Relaxed structures: P-3m1 CaO2H2(0001) on R-3m NiBr2(0001)

1 cell of CaO2H2(0001) on 1 of NiBr2(0001), with [1-210] along [11-20]; the film is strained by +2.0% and +2.0% in the plane and −1.7% along its normal. The learned potential PET-MAD placed the film on the substrate, for up to three pairs of terminations. DFT then relaxed up to 6 Å on each side of the interface, with the rest of the substrate held and the rest of the film rigid, and the same atoms of each slab alone.

The interface (6 Br, 4 Ca, 8 H, 3 Ni and 8 O atoms), relaxed in r2SCAN+rVV10:
29
Lattice="3.6429 0 0 -1.8214 3.1548 0 0 0 50.4" pbc="T T F"
Br 0 0 7.56
Ni 1.821 1.052 8.979
Br 0 2.103 10.398
Br 1.821 1.052 13.631
Ni 0 2.103 15.05
Br 0 0 16.469
Br 0.003 2.102 19.744
Ni -1.819 3.153 21.16
Br 1.824 1.05 22.582
H 0.005 2.098 24.637
O 0.005 2.099 25.597
Ca 1.826 1.048 26.699
O -1.816 3.152 27.818
H 1.826 3.144 28.782
H 0.005 2.09 29.309
O 0.005 2.096 30.274
Ca 1.826 1.044 31.393
O -1.816 3.147 32.512
H -1.817 3.147 33.479
H 0.005 2.095 33.957
O 0.005 2.096 34.924
Ca 1.826 1.044 36.044
O -1.816 3.147 37.163
H 1.826 3.144 38.125
H 0.017 2.088 38.668
O 0.017 2.095 39.629
Ca 1.839 1.043 40.746
O -1.805 3.146 41.854
H -1.8 3.146 42.812

The slab of R-3m NiBr2(0001) alone (6 Br and 3 Ni atoms), relaxed in r2SCAN+rVV10:
9
Lattice="3.6429 0 0 -1.8214 3.1548 0 0 0 28" pbc="T T F"
Br 0 0 6.51
Ni 1.821 1.052 7.929
Br 0 2.103 9.348
Br 1.821 1.052 12.581
Ni 0 2.103 14
Br 0 0 15.419
Br 0 2.103 18.652
Ni 0 0 20.071
Br 1.821 1.052 21.49

The strained slab of P-3m1 CaO2H2(0001) alone (4 Ca, 8 H and 8 O atoms), relaxed in r2SCAN+rVV10:
20
Lattice="3.6429 0 0 -1.8214 3.1548 0 0 0 32" pbc="T T F"
H 0.008 2.091 6.891
O 0.006 2.095 7.851
Ca 1.828 1.042 8.958
O -1.814 3.147 10.076
H 1.825 3.144 11.04
H 0.003 2.094 11.591
O 0.005 2.097 12.555
Ca 1.826 1.045 13.674
O -1.817 3.148 14.793
H -1.817 3.148 15.76
H 0.005 2.096 16.238
O 0.005 2.097 17.205
Ca 1.826 1.045 18.325
O -1.817 3.148 19.444
H 1.826 3.145 20.406
H 0.017 2.089 20.949
O 0.017 2.096 21.91
Ca 1.839 1.044 23.027
O -1.805 3.147 24.135
H -1.801 3.147 25.093
